Relaxed surfaces of Ge6Cu47Pd (P1)

Miller indices refer to the conventional cell with roughly a = 7.7 Å, b = 7.7 Å, c = 12.6 Å, alpha = 90.0°, beta = 90.0°, gamma = 120.0°. A slab's termination, or an adsorbate's site, needn't be the most stable one. Unless it was free, the lattice is the bulk crystal's, which may come from another functional.

A (001) slab (47 Cu, 6 Ge and 1 Pd atoms), relaxed in r2SCAN with the first 18 atoms held:
54
Lattice="7.6796 0 0 3.8336 6.66 0 0 0 24.786" pbc="T T F"
Cu 2.54 1.485 11.336
Cu 5.107 1.49 11.329
Cu 7.645 1.483 11.348
Cu 3.825 3.684 11.331
Cu 6.367 3.673 11.336
Cu 8.934 3.682 11.326
Ge 7.659 5.913 11.336
Cu 10.219 5.917 11.343
Cu 5.083 5.906 11.362
Cu 1.244 0.731 13.422
Cu 3.834 0.728 13.434
Cu 6.376 0.742 13.411
Cu 5.117 2.946 13.418
Ge 2.531 2.95 13.438
Cu 7.634 2.952 13.437
Cu 3.823 5.173 13.411
Cu 6.377 5.155 13.426
Cu 8.924 5.172 13.441
Ge 2.518 2.966 6.991
Cu 3.808 0.742 7.212
Cu 6.357 0.75 7.213
Cu 1.263 0.751 7.193
Cu 5.09 2.96 7.21
Cu 7.643 2.967 7.206
Cu 3.806 5.165 7.189
Cu 6.371 5.176 7.239
Cu 8.916 5.179 7.206
Cu 8.914 6.659 9.238
Ge 11.499 6.654 9.236
Cu 3.805 2.233 9.261
Cu 6.366 2.239 9.253
Cu 8.955 2.236 9.278
Cu 2.535 4.402 9.265
Cu 5.096 4.412 9.273
Cu 7.653 4.421 9.257
Cu 6.382 6.658 9.264
Cu 3.826 2.209 15.498
Cu 6.359 2.219 15.5
Cu 8.931 2.222 15.535
Cu 5.121 4.396 15.472
Cu 7.644 4.448 15.513
Cu 10.209 4.429 15.522
Cu 6.418 6.645 15.478
Cu 8.908 6.648 15.48
Ge 11.49 6.639 15.536
Cu 3.791 3.672 17.538
Cu 2.547 1.528 17.56
Cu 5.073 1.485 17.553
Cu 7.618 1.526 17.573
Cu 6.373 3.661 17.56
Cu 8.918 3.704 17.565
Pd 5.079 5.926 17.61
Cu 10.132 5.916 17.604
Ge 7.648 5.93 17.782

A (001) slab (47 Cu, 6 Ge and 1 Pd atoms), relaxed in r2SCAN with the first 18 atoms held:
54
Lattice="7.6796 0 0 3.8336 6.66 0 0 0 24.7983" pbc="T T F"
Cu 5.094 0.001 11.324
Cu 6.367 2.233 11.345
Cu 3.829 2.218 11.354
Cu 8.938 2.226 11.38
Cu 5.104 4.411 11.362
Cu 7.65 4.425 11.352
Cu 10.218 4.423 11.363
Cu 6.387 6.648 11.358
Ge 11.492 6.657 11.359
Cu 2.54 1.485 13.439
Cu 5.107 1.49 13.433
Cu 3.825 3.684 13.435
Cu 6.367 3.673 13.44
Cu 8.934 3.682 13.429
Ge 7.659 5.913 13.44
Cu 10.219 5.917 13.447
Cu 7.645 1.483 13.452
Cu 5.083 5.906 13.465
Ge 7.679 5.932 7
Pd 5.126 5.94 7.133
Cu 2.569 1.535 7.21
Cu 5.114 1.486 7.219
Cu 7.651 1.509 7.239
Cu 3.823 3.704 7.229
Cu 6.395 3.662 7.223
Cu 8.925 3.725 7.204
Cu 10.195 5.939 7.207
Cu 1.264 0.732 9.286
Cu 3.83 0.705 9.282
Cu 6.379 0.744 9.26
Ge 2.529 2.958 9.27
Cu 5.118 2.951 9.272
Cu 7.64 2.966 9.29
Cu 3.819 5.19 9.266
Cu 6.396 5.165 9.287
Cu 8.909 5.192 9.284
Cu 1.23 0.713 15.519
Cu 3.832 0.713 15.536
Cu 6.397 0.729 15.518
Cu 7.635 2.938 15.511
Ge 2.531 2.951 15.547
Cu 5.123 2.95 15.521
Cu 3.823 5.195 15.508
Cu 6.365 5.16 15.522
Cu 8.933 5.179 15.519
Cu 7.655 4.424 17.543
Cu 3.839 2.193 17.561
Cu 6.381 2.204 17.572
Cu 8.931 2.193 17.595
Cu 5.112 4.419 17.572
Cu 10.226 4.435 17.589
Cu 6.384 6.632 17.573
Cu 8.941 6.64 17.569
Ge 3.825 6.637 17.79

A (011) slab (94 Cu, 12 Ge and 2 Pd atoms), relaxed in r2SCAN with the first 42 atoms held:
108
Lattice="7.6796 0 0 -3.818 14.2261 0 0 0 25.7196" pbc="T T F"
Cu 0.016 4.391 10.731
Cu 2.558 4.419 10.733
Cu 5.106 4.404 10.729
Cu 6.434 2.258 11.039
Cu 1.275 2.226 11.054
Ge 3.83 2.208 11.057
Pd 5.12 0.018 11.391
Ge 7.672 0.003 11.39
Cu -1.308 14.214 11.403
Cu -2.573 12.013 11.724
Cu -0.005 12.014 11.718
Cu 2.569 11.967 11.716
Cu -1.28 9.811 12.038
Cu 1.286 9.807 12.027
Cu 3.832 9.821 12.035
Cu 2.549 7.625 12.349
Cu 0.008 7.635 12.356
Cu 5.116 7.639 12.352
Ge -1.287 5.43 12.696
Cu 1.299 5.446 12.682
Cu 3.816 5.432 12.697
Cu 0.009 3.244 13.024
Cu 2.547 3.248 13.023
Cu 5.109 3.217 13.042
Cu 1.263 1.05 13.36
Cu 3.791 1.036 13.394
Cu 6.397 1.074 13.399
Cu 1.275 13.043 13.704
Cu 3.846 13.049 13.676
Cu -1.28 13.083 13.682
Cu -2.57 10.895 13.997
Ge -0.005 10.862 14.009
Cu 2.569 10.859 14.002
Cu 1.265 8.65 14.334
Cu -1.279 8.671 14.335
Ge 3.841 8.676 14.328
Cu 0.005 6.496 14.647
Cu 2.559 6.474 14.638
Cu 5.106 6.469 14.66
Cu 1.296 4.295 14.919
Cu 3.821 4.282 14.975
Cu 6.399 4.267 14.98
Cu -2.535 14.21 7.316
Cu 0.021 14.196 7.305
Cu 2.584 14.217 7.314
Cu -1.279 12.072 7.53
Cu 1.298 12.068 7.541
Cu 3.854 12.07 7.536
Cu -2.557 9.896 7.831
Cu 0.013 9.91 7.864
Cu 2.559 9.911 7.861
Ge 3.85 7.725 8.022
Cu -1.263 7.73 8.132
Cu 1.279 7.751 8.152
Ge 0.012 5.565 8.33
Cu 2.573 5.574 8.465
Cu 5.109 5.569 8.484
Cu 1.283 3.4 8.775
Cu 3.837 3.409 8.779
Cu 6.413 3.417 8.764
Cu 0.001 1.236 9.043
Cu 2.567 1.223 9.038
Cu 5.129 1.258 8.98
Cu 2.572 13.125 9.432
Cu -2.566 13.195 9.474
Cu -0.006 13.161 9.453
Cu 3.829 10.942 9.774
Ge -1.301 10.962 9.786
Cu 1.302 10.959 9.782
Cu 5.114 8.732 10.105
Cu 0.008 8.754 10.103
Cu 2.561 8.764 10.111
Cu -1.266 6.579 10.42
Cu 1.282 6.584 10.424
Cu 3.826 6.595 10.429
Cu -0.017 2.109 15.29
Cu 2.541 2.093 15.28
Cu 5.072 2.12 15.292
Cu -2.541 14.133 15.605
Cu -0.025 14.118 15.624
Ge 2.541 14.125 15.622
Cu -1.302 11.929 15.945
Cu 3.846 11.928 15.937
Cu 1.273 11.896 15.955
Cu 2.556 9.706 16.242
Cu -2.566 9.711 16.255
Cu -0.009 9.695 16.257
Cu -1.275 7.467 16.675
Cu 1.275 7.464 16.681
Cu 3.824 7.464 16.675
Cu 2.593 5.333 16.914
Cu 5.105 5.304 16.913
Ge -0.027 5.308 17.028
Pd 1.254 3.146 17.324
Cu 6.324 3.102 17.269
Ge 3.814 3.12 17.382
Cu -0.039 0.899 17.54
Cu 2.533 0.881 17.545
Cu 5.074 0.922 17.567
Cu -2.56 12.962 17.845
Cu -0.016 12.954 17.85
Cu 2.544 12.966 17.869
Cu -1.292 10.8 18.144
Cu 1.281 10.811 18.165
Cu 3.83 10.822 18.154
Cu 5.101 8.677 18.434
Cu 0.003 8.702 18.457
Ge 2.562 8.653 18.542

A (1-11) slab (94 Cu, 12 Ge and 2 Pd atoms), relaxed in r2SCAN with the first 42 atoms held:
108
Lattice="7.6845 0 0 3.8315 14.2292 0 0 0 25.7123" pbc="T T F"
Cu 7.663 2.318 10.743
Cu 2.516 2.32 10.757
Cu 5.095 2.319 10.751
Cu 1.248 4.501 11.071
Cu 3.801 4.537 11.069
Cu 6.385 4.513 11.058
Cu 2.537 6.687 11.388
Cu 5.086 6.706 11.377
Ge 7.651 6.716 11.392
Ge 3.808 8.9 11.708
Cu 6.376 8.936 11.724
Cu 8.93 8.911 11.733
Cu 7.641 11.097 12.021
Cu 10.197 11.14 12.019
Cu 5.102 11.152 12.011
Cu 3.812 13.301 12.356
Cu 6.354 13.328 12.358
Cu 8.917 13.329 12.362
Cu 1.258 1.282 12.675
Cu 3.798 1.28 12.694
Cu 6.374 1.259 12.674
Cu 2.506 3.47 13.023
Ge 5.092 3.468 13.025
Cu 7.67 3.464 13.018
Cu 8.937 5.646 13.364
Cu 3.796 5.657 13.358
Cu 6.374 5.663 13.366
Cu 2.495 7.806 13.697
Cu 5.114 7.797 13.673
Cu 7.66 7.858 13.685
Pd 3.818 10.052 13.999
Cu 6.421 10.07 13.981
Cu 8.905 10.052 13.998
Cu 5.087 12.303 14.332
Ge 7.643 12.275 14.323
Cu 10.195 12.281 14.328
Cu 5.077 0.245 14.666
Ge 7.649 0.246 14.655
Cu 2.535 0.266 14.662
Cu 1.246 2.448 14.972
Cu 3.794 2.418 14.979
Cu 6.373 2.435 14.986
Ge 8.936 6.687 7.186
Cu 3.816 6.716 7.264
Cu 6.397 6.696 7.288
Cu 2.547 8.826 7.556
Cu 5.106 8.817 7.575
Cu 7.667 8.844 7.567
Cu 8.992 10.956 7.827
Cu 3.84 10.993 7.872
Cu 6.354 10.969 7.865
Pd 7.688 13.167 8.146
Cu 10.288 13.21 8.132
Cu 5.089 13.201 8.167
Ge 7.669 1.171 8.344
Cu 2.536 1.171 8.481
Cu 5.117 1.186 8.473
Ge 3.822 3.336 8.688
Cu 1.248 3.315 8.785
Cu 6.392 3.337 8.795
Cu 2.531 5.49 9.038
Cu 5.089 5.494 9.046
Cu 7.679 5.475 9.039
Cu 3.818 7.716 9.463
Cu 6.382 7.743 9.464
Cu 8.936 7.741 9.486
Cu 10.227 9.933 9.768
Cu 5.107 9.954 9.775
Cu 7.648 9.972 9.773
Cu 3.822 12.171 10.092
Cu 6.32 12.166 10.116
Ge 8.94 12.175 10.086
Cu 1.247 0.138 10.43
Cu 6.389 0.151 10.428
Cu 3.797 0.165 10.45
Cu 2.522 4.617 15.29
Cu 5.069 4.614 15.298
Cu 7.659 4.619 15.29
Cu 3.794 6.794 15.614
Cu 6.375 6.766 15.617
Cu 8.914 6.787 15.614
Ge 5.105 8.993 15.938
Cu 7.649 8.991 15.937
Cu 2.46 8.985 15.967
Cu 6.351 11.244 16.23
Cu 8.926 11.21 16.232
Cu 3.77 11.272 16.275
Cu 5.075 13.513 16.699
Cu 7.628 13.515 16.675
Cu 10.193 13.52 16.7
Cu 2.521 1.449 16.945
Cu 5.074 1.449 16.94
Cu 7.647 1.453 16.934
Cu 1.226 3.615 17.249
Cu 6.373 3.609 17.238
Ge 3.794 3.605 17.378
Cu 2.522 5.792 17.562
Cu 5.067 5.771 17.584
Ge 7.629 5.763 17.705
Cu 6.365 7.944 17.885
Cu 8.915 7.948 17.866
Cu 3.787 7.955 17.851
Cu 5.08 10.126 18.169
Cu 7.642 10.125 18.155
Cu 10.186 10.124 18.166
Cu 3.795 12.256 18.424
Cu 6.354 12.254 18.398
Cu 8.91 12.265 18.38

A (10-1) slab (94 Cu, 12 Ge and 2 Pd atoms), relaxed in r2SCAN with the first 42 atoms held:
108
Lattice="7.6907 0 0 -3.8342 14.2039 0 0 0 25.7245" pbc="T T F"
Cu -0.001 2.997 10.738
Cu 2.554 3.003 10.72
Cu 5.136 2.969 10.738
Ge 1.283 0.801 11.042
Cu 3.85 0.802 11.039
Cu 6.398 0.806 11.058
Cu -1.279 12.791 11.372
Ge 1.291 12.806 11.378
Cu 3.866 12.807 11.381
Cu -2.542 10.64 11.687
Cu 0.006 10.609 11.685
Cu 2.563 10.622 11.699
Cu -1.261 8.42 12.003
Cu 3.87 8.447 12.009
Cu 1.265 8.459 11.991
Cu -0.039 6.209 12.325
Cu 5.184 6.237 12.333
Pd 2.574 6.215 12.374
Cu 1.231 3.986 12.701
Ge 3.853 4.014 12.685
Cu 6.42 4.019 12.685
Cu -0.014 1.826 13.031
Cu 2.562 1.817 13.028
Cu 5.139 1.815 13.024
Cu -2.563 13.835 13.341
Cu 0.014 13.847 13.338
Cu 2.586 13.839 13.353
Cu -1.28 11.655 13.647
Cu 1.304 11.621 13.667
Cu 3.856 11.653 13.665
Ge -2.544 9.453 13.982
Cu 0.021 9.457 13.965
Cu 2.564 9.464 13.977
Cu -1.265 7.231 14.313
Ge 1.292 7.255 14.32
Cu 3.9 7.267 14.354
Cu 0.005 5.049 14.638
Cu 5.141 5.085 14.631
Cu 2.558 5.021 14.708
Cu 1.269 2.857 14.97
Cu 3.855 2.85 14.965
Cu 6.423 2.86 14.953
Cu -2.56 12.798 7.297
Cu 0.008 12.823 7.313
Cu 2.574 12.816 7.294
Cu -1.266 10.677 7.538
Cu 1.28 10.685 7.525
Cu 3.84 10.683 7.517
Cu -0.003 8.513 7.838
Cu 2.556 8.509 7.806
Cu 5.138 8.515 7.848
Ge 1.279 6.328 7.986
Cu 3.857 6.337 8.097
Cu -1.291 6.35 8.133
Ge 5.128 4.155 8.304
Cu 0.005 4.168 8.443
Cu 2.55 4.166 8.443
Cu 1.276 2.016 8.773
Cu 3.851 2.013 8.769
Cu 6.409 2.008 8.77
Cu 3.853 14.046 9.02
Cu -1.274 14.053 9.013
Cu 1.294 14.06 9.027
Cu -2.543 11.78 9.457
Cu -0.005 11.768 9.454
Cu 2.568 11.804 9.458
Cu 1.265 9.56 9.746
Cu -1.251 9.556 9.761
Ge 3.834 9.569 9.757
Cu 2.556 7.345 10.048
Cu 5.136 7.348 10.084
Cu 0.004 7.355 10.091
Cu -1.276 5.163 10.399
Cu 1.259 5.17 10.376
Cu 3.884 5.159 10.358
Cu 0 0.682 15.267
Cu 2.545 0.704 15.265
Cu 5.139 0.689 15.271
Cu -2.578 12.7 15.593
Ge -0.005 12.7 15.584
Cu 2.6 12.69 15.594
Cu -1.272 10.483 15.928
Cu 1.306 10.491 15.926
Cu 3.847 10.493 15.932
Cu 0.028 8.273 16.221
Cu 2.581 8.272 16.244
Cu 5.144 8.256 16.251
Cu -1.278 6.025 16.678
Cu 1.26 6.001 16.682
Cu 3.854 6.009 16.669
Cu 0.004 3.841 16.925
Cu 2.551 3.847 16.931
Ge 5.127 3.857 17.028
Cu 3.852 1.689 17.245
Cu 6.399 1.68 17.226
Ge 1.28 1.7 17.373
Cu -1.281 13.739 17.538
Cu 1.301 13.725 17.51
Cu 3.843 13.738 17.518
Cu -2.583 11.58 17.825
Cu 0.023 11.579 17.841
Cu 2.592 11.557 17.825
Cu 1.34 9.411 18.143
Cu 3.827 9.371 18.142
Pd -1.263 9.381 18.241
Cu 2.542 7.232 18.421
Cu 5.074 7.207 18.445
Ge 0.025 7.226 18.528

A (001) slab with H added as an adsorbate (47 Cu, 6 Ge, 1 H and 1 Pd atoms), relaxed in r2SCAN with the first 36 atoms held:
55
Lattice="7.6796 0 0 3.8336 6.66 0 0 0 24.786" pbc="T T F"
Ge 2.518 2.966 5.741
Cu 1.263 0.751 5.943
Cu 3.806 5.165 5.939
Cu 3.808 0.742 5.962
Cu 6.357 0.75 5.963
Cu 5.09 2.96 5.96
Cu 7.643 2.967 5.956
Cu 6.371 5.176 5.989
Cu 8.916 5.179 5.956
Cu 3.805 2.233 8.011
Cu 6.366 2.239 8.003
Cu 8.955 2.236 8.028
Cu 2.535 4.402 8.015
Cu 5.096 4.412 8.023
Cu 7.653 4.421 8.007
Cu 6.382 6.658 8.014
Cu 8.914 6.659 7.988
Ge 11.499 6.654 7.986
Cu 2.54 1.485 10.086
Cu 5.107 1.49 10.079
Cu 7.645 1.483 10.098
Cu 3.825 3.684 10.081
Cu 6.367 3.673 10.086
Cu 8.934 3.682 10.076
Cu 5.083 5.906 10.112
Ge 7.659 5.913 10.086
Cu 10.219 5.917 10.093
Cu 1.244 0.731 12.172
Cu 3.834 0.728 12.184
Cu 6.376 0.742 12.161
Cu 5.117 2.946 12.168
Ge 2.531 2.95 12.188
Cu 7.634 2.952 12.187
Cu 3.823 5.173 12.161
Cu 6.377 5.155 12.176
Cu 8.924 5.172 12.191
Cu 5.11 4.406 14.234
Cu 3.824 2.222 14.268
Cu 6.354 2.223 14.252
Cu 8.925 2.211 14.28
Cu 7.632 4.446 14.26
Cu 10.199 4.422 14.262
Cu 6.404 6.634 14.254
Cu 8.931 6.634 14.257
Ge 11.489 6.631 14.282
Cu 2.536 1.536 16.309
Cu 5.067 1.488 16.306
Cu 7.608 1.519 16.321
Cu 6.362 3.647 16.311
Cu 8.881 3.685 16.295
Cu 3.772 3.676 16.352
Cu 10.118 5.904 16.428
Pd 5.1 5.931 16.454
Ge 7.64 5.934 16.496
H 3.715 5.16 17.321

A (001) slab with H added as an adsorbate (47 Cu, 6 Ge, 1 H and 1 Pd atoms), relaxed in r2SCAN with the first 36 atoms held:
55
Lattice="7.6796 0 0 3.8336 6.66 0 0 0 24.786" pbc="T T F"
Ge 7.648 5.93 5.754
Pd 5.079 5.926 5.926
Cu 10.132 5.916 5.932
Cu 2.547 1.528 5.976
Cu 5.073 1.485 5.983
Cu 7.618 1.526 5.963
Cu 3.791 3.672 5.998
Cu 6.373 3.661 5.976
Cu 8.918 3.704 5.971
Cu 3.826 2.209 8.038
Cu 6.359 2.219 8.036
Cu 8.931 2.222 8.001
Cu 7.644 4.448 8.023
Cu 10.209 4.429 8.014
Ge 11.49 6.639 8
Cu 5.121 4.396 8.064
Cu 6.418 6.645 8.058
Cu 8.908 6.648 8.056
Cu 1.244 0.731 10.114
Cu 3.834 0.728 10.102
Cu 6.376 0.742 10.125
Cu 5.117 2.946 10.118
Ge 2.531 2.95 10.098
Cu 7.634 2.952 10.099
Cu 3.823 5.173 10.125
Cu 6.377 5.155 10.11
Cu 8.924 5.172 10.095
Cu 2.54 1.485 12.2
Cu 5.107 1.49 12.207
Cu 7.645 1.483 12.188
Cu 3.825 3.684 12.205
Cu 6.367 3.673 12.199
Cu 8.934 3.682 12.21
Cu 5.083 5.906 12.174
Ge 7.659 5.913 12.2
Cu 10.219 5.917 12.192
Cu 1.279 2.219 14.286
Cu 3.806 2.236 14.271
Cu 6.367 2.244 14.277
Cu 2.554 4.409 14.304
Cu 5.095 4.414 14.264
Cu 7.64 4.431 14.302
Cu 6.381 6.658 14.267
Cu 8.916 6.656 14.291
Ge 11.502 6.653 14.278
Cu 3.827 0.755 16.312
Cu 6.349 0.759 16.309
Cu 5.094 2.947 16.317
Cu 7.638 2.973 16.331
Cu 8.914 5.187 16.335
Cu 1.266 0.764 16.408
Cu 3.798 5.166 16.417
Cu 6.37 5.18 16.356
Ge 2.517 2.975 16.539
H 5.083 5.931 17.265

A (001) slab with CO added as an adsorbate (1 C, 47 Cu, 6 Ge, 1 O and 1 Pd atoms), relaxed in r2SCAN with the first 36 atoms held:
56
Lattice="7.6796 0 0 3.8336 6.66 0 0 0 24.786" pbc="T T F"
Ge 2.518 2.966 5.741
Cu 1.263 0.751 5.943
Cu 3.806 5.165 5.939
Cu 3.808 0.742 5.962
Cu 6.357 0.75 5.963
Cu 5.09 2.96 5.96
Cu 7.643 2.967 5.956
Cu 6.371 5.176 5.989
Cu 8.916 5.179 5.956
Cu 3.805 2.233 8.011
Cu 6.366 2.239 8.003
Cu 8.955 2.236 8.028
Cu 2.535 4.402 8.015
Cu 5.096 4.412 8.023
Cu 7.653 4.421 8.007
Cu 6.382 6.658 8.014
Cu 8.914 6.659 7.988
Ge 11.499 6.654 7.986
Cu 2.54 1.485 10.086
Cu 5.107 1.49 10.079
Cu 7.645 1.483 10.098
Cu 3.825 3.684 10.081
Cu 6.367 3.673 10.086
Cu 8.934 3.682 10.076
Cu 5.083 5.906 10.112
Ge 7.659 5.913 10.086
Cu 10.219 5.917 10.093
Cu 1.244 0.731 12.172
Cu 3.834 0.728 12.184
Cu 6.376 0.742 12.161
Cu 5.117 2.946 12.168
Ge 2.531 2.95 12.188
Cu 7.634 2.952 12.187
Cu 3.823 5.173 12.161
Cu 6.377 5.155 12.176
Cu 8.924 5.172 12.191
Cu 6.356 2.226 14.244
Cu 5.111 4.417 14.244
Cu 3.829 2.217 14.27
Cu 8.934 2.212 14.269
Cu 7.636 4.446 14.25
Cu 10.214 4.428 14.265
Cu 6.4 6.628 14.27
Cu 8.924 6.632 14.264
Ge 11.492 6.629 14.277
Cu 2.539 1.528 16.313
Cu 5.076 1.482 16.306
Cu 7.62 1.523 16.296
Cu 6.38 3.644 16.297
Cu 8.891 3.684 16.284
Cu 3.784 3.66 16.362
Cu 10.131 5.903 16.44
Pd 5.098 5.922 16.546
Ge 7.646 5.928 16.521
C 3.742 5.169 17.861
O 3.647 5.022 19.012

A (001) slab with CO added as an adsorbate (1 C, 47 Cu, 6 Ge, 1 O and 1 Pd atoms), relaxed in r2SCAN with the first 36 atoms held:
56
Lattice="7.6796 0 0 3.8336 6.66 0 0 0 24.786" pbc="T T F"
Ge 2.518 2.966 5.741
Cu 1.263 0.751 5.943
Cu 3.806 5.165 5.939
Cu 3.808 0.742 5.962
Cu 6.357 0.75 5.963
Cu 5.09 2.96 5.96
Cu 7.643 2.967 5.956
Cu 6.371 5.176 5.989
Cu 8.916 5.179 5.956
Cu 3.805 2.233 8.011
Cu 6.366 2.239 8.003
Cu 8.955 2.236 8.028
Cu 2.535 4.402 8.015
Cu 5.096 4.412 8.023
Cu 7.653 4.421 8.007
Cu 6.382 6.658 8.014
Cu 8.914 6.659 7.988
Ge 11.499 6.654 7.986
Cu 2.54 1.485 10.086
Cu 5.107 1.49 10.079
Cu 7.645 1.483 10.098
Cu 3.825 3.684 10.081
Cu 6.367 3.673 10.086
Cu 8.934 3.682 10.076
Cu 5.083 5.906 10.112
Ge 7.659 5.913 10.086
Cu 10.219 5.917 10.093
Cu 1.244 0.731 12.172
Cu 3.834 0.728 12.184
Cu 6.376 0.742 12.161
Cu 5.117 2.946 12.168
Ge 2.531 2.95 12.188
Cu 7.634 2.952 12.187
Cu 3.823 5.173 12.161
Cu 6.377 5.155 12.176
Cu 8.924 5.172 12.191
Cu 3.826 2.203 14.238
Cu 5.118 4.413 14.248
Ge 3.818 6.633 14.236
Cu 6.37 2.208 14.267
Cu 8.921 2.203 14.302
Cu 7.639 4.441 14.252
Cu 10.214 4.439 14.283
Cu 6.405 6.626 14.269
Cu 8.922 6.633 14.266
Cu 2.561 1.528 16.306
Cu 5.061 1.493 16.298
Cu 6.375 3.65 16.308
Cu 3.799 3.652 16.285
Cu 8.918 3.696 16.307
Cu 7.618 1.521 16.397
Cu 10.138 5.91 16.43
Pd 5.102 5.916 16.517
Ge 7.656 5.908 16.532
C 7.568 0.03 17.841
O 7.521 0.095 19.003

A (001) slab with CO added as an adsorbate (1 C, 47 Cu, 6 Ge, 1 O and 1 Pd atoms), relaxed in r2SCAN with the first 36 atoms held:
56
Lattice="7.6796 0 0 3.8336 6.66 0 0 0 24.786" pbc="T T F"
Ge 2.518 2.966 5.741
Cu 1.263 0.751 5.943
Cu 3.806 5.165 5.939
Cu 3.808 0.742 5.962
Cu 6.357 0.75 5.963
Cu 5.09 2.96 5.96
Cu 7.643 2.967 5.956
Cu 6.371 5.176 5.989
Cu 8.916 5.179 5.956
Cu 3.805 2.233 8.011
Cu 6.366 2.239 8.003
Cu 8.955 2.236 8.028
Cu 2.535 4.402 8.015
Cu 5.096 4.412 8.023
Cu 7.653 4.421 8.007
Cu 6.382 6.658 8.014
Cu 8.914 6.659 7.988
Ge 11.499 6.654 7.986
Cu 2.54 1.485 10.086
Cu 5.107 1.49 10.079
Cu 7.645 1.483 10.098
Cu 3.825 3.684 10.081
Cu 6.367 3.673 10.086
Cu 8.934 3.682 10.076
Cu 5.083 5.906 10.112
Ge 7.659 5.913 10.086
Cu 10.219 5.917 10.093
Cu 1.244 0.731 12.172
Cu 3.834 0.728 12.184
Cu 6.376 0.742 12.161
Cu 5.117 2.946 12.168
Ge 2.531 2.95 12.188
Cu 7.634 2.952 12.187
Cu 3.823 5.173 12.161
Cu 6.377 5.155 12.176
Cu 8.924 5.172 12.191
Cu 3.831 2.197 14.247
Cu 6.369 2.22 14.244
Cu 8.917 6.646 14.212
Cu 8.946 2.215 14.283
Cu 5.121 4.416 14.257
Cu 7.649 4.44 14.257
Cu 10.222 4.427 14.263
Ge 3.85 6.626 14.287
Cu 6.389 6.606 14.325
Cu 2.565 1.536 16.322
Cu 5.099 1.486 16.291
Cu 7.641 1.533 16.303
Cu 6.401 3.646 16.299
Cu 3.809 3.651 16.286
Cu 8.939 3.699 16.308
Cu 10.167 5.918 16.32
Ge 7.727 5.925 16.481
Pd 5.103 5.915 16.62
C 4.636 5.798 18.462
O 4.386 5.742 19.573
